Relaxed crystal structures

MnVO3 (Cc), relaxed in PBE+U:
{"group": "Cc", "cell": {"a": 9, "b": 5.251, "c": 5.426, "beta": 122.9}, "sites": [["Mn", "4a", 0, 0.2403, 0], ["V", "4a", 0.2205, 0.2457, 0.6688], ["O", "4a", 0.1586, 0.436, 0.8693], ["O", "4a", 0.2617, 0.0705, 0.3725], ["O", "4a", 0.4659, 0.356, 0.8709]]}

Nb2VO6 (P21/c), relaxed in r2SCAN+U:
{"group": "P2_1/c", "cell": {"a": 4.781, "b": 4.781, "c": 10.274, "beta": 117.36}, "sites": [["Nb", "4e", 0.3252, 0.0343, 0.3303], ["V", "2a", 0, 0, 0], ["O", "4e", 0.0319, 0.7076, 0.3265], ["O", "4e", 0.3123, 0.1893, 0.5007], ["O", "4e", 0.3755, 0.6978, 0.6746]]}

VReO4 (I41md), relaxed in r2SCAN+U:
{"group": "I4_1md", "cell": {"a": 6.444, "c": 6.183}, "sites": [["V", "4a", 0, 0, 0], ["Re", "4a", 0, 0, 0.5102], ["O", "8b", 0, 0.3045, -0.0016], ["O", "8b", 0, 0.3027, 0.509]]}

BiVO3 (Cc), relaxed in PBE+U:
{"group": "Cc", "cell": {"a": 9.69, "b": 5.675, "c": 5.721, "beta": 125.62}, "sites": [["Bi", "4a", 0, 0.2454, 0], ["V", "4a", 0.2192, 0.2532, 0.6616], ["O", "4a", 0.1601, 0.0185, 0.8757], ["O", "4a", 0.2392, 0.4541, 0.3711], ["O", "4a", 0.4627, 0.1793, 0.8735]]}

VSbO4 (I41md), relaxed in PBE+U:
{"group": "I4_1md", "cell": {"a": 6.607, "c": 6.289}, "sites": [["V", "4a", 0, 0, 0], ["Sb", "4a", 0, 0, 0.5145], ["O", "8b", 0, 0.3021, 0.0038], ["O", "8b", 0, 0.3087, 0.5122]]}

VTcO4 (Pc), relaxed in r2SCAN+U:
{"group": "Pc", "cell": {"a": 5.005, "b": 4.488, "c": 5.527, "beta": 90.79}, "sites": [["V", "2a", 0, 0.2461, 0], ["Tc", "2a", 0.4964, 0.2518, 0.6919], ["O", "2a", 0.1545, 0.4884, 0.7016], ["O", "2a", 0.3194, 0.0149, 0.954], ["O", "2a", 0.6658, 0.4788, 0.9594], ["O", "2a", 0.837, 0.0243, 0.7219]]}

CsVO2 (Pnma), relaxed in PBE+U:
{"group": "Pnma", "cell": {"a": 6.215, "b": 6.217, "c": 8.26}, "sites": [["Cs", "4c", 0.0852, 0.25, 0.3782], ["V", "4c", 0.0472, 0.25, 0.8719], ["O", "4a", 0, 0, 0], ["O", "4c", 0.3405, 0.25, 0.7995]]}
